Relaxed crystal structures

CsAs4O6Br (P6/mmm), relaxed in optB86b-vdW:
{"group": "P6/mmm", "cell": {"a": 5.316, "c": 9.465}, "sites": [["Cs", "1a", 0, 0, 0], ["As", "4h", "1/3", "2/3", 0.3062], ["O", "6i", 0.5, 0, 0.2017], ["Br", "1b", 0, 0, 0.5]]}

KAs4O6Cl (P6/mmm), relaxed in optB86b-vdW:
{"group": "P6/mmm", "cell": {"a": 5.279, "c": 8.788}, "sites": [["K", "1a", 0, 0, 0], ["As", "4h", "1/3", "2/3", 0.2951], ["O", "6i", 0.5, 0, 0.1819], ["Cl", "1b", 0, 0, 0.5]]}

NaAs4O6Br (P6/mmm), relaxed in optB86b-vdW:
{"group": "P6/mmm", "cell": {"a": 5.273, "c": 8.699}, "sites": [["Na", "1a", 0, 0, 0], ["As", "4h", "1/3", "2/3", 0.2887], ["O", "6i", 0.5, 0, 0.1739], ["Br", "1b", 0, 0, 0.5]]}

BaAs4O7 (P6/mmm), relaxed in optB86b-vdW:
{"group": "P6/mmm", "cell": {"a": 5.175, "c": 8.277}, "sites": [["Ba", "1a", 0, 0, 0], ["As", "4h", "1/3", "2/3", 0.3083], ["O", "6i", 0.5, 0, 0.1788], ["O", "1b", 0, 0, 0.5]]}

NaAs4O6Cl (P6/mmm), relaxed in optB86b-vdW:
{"group": "P6/mmm", "cell": {"a": 5.259, "c": 8.624}, "sites": [["Na", "1a", 0, 0, 0], ["As", "4h", "1/3", "2/3", 0.2912], ["O", "6i", 0.5, 0, 0.1753], ["Cl", "1b", 0, 0, 0.5]]}

HgAs2O3 (P6/mmm), relaxed in optB86b-vdW:
{"group": "P6/mmm", "cell": {"a": 5.33, "c": 11.216}, "sites": [["Hg", "1a", 0, 0, 0], ["As", "4h", "1/3", "2/3", 0.3142], ["O", "6i", 0.5, 0, 0.2312], ["Hg", "1b", 0, 0, 0.5]]}
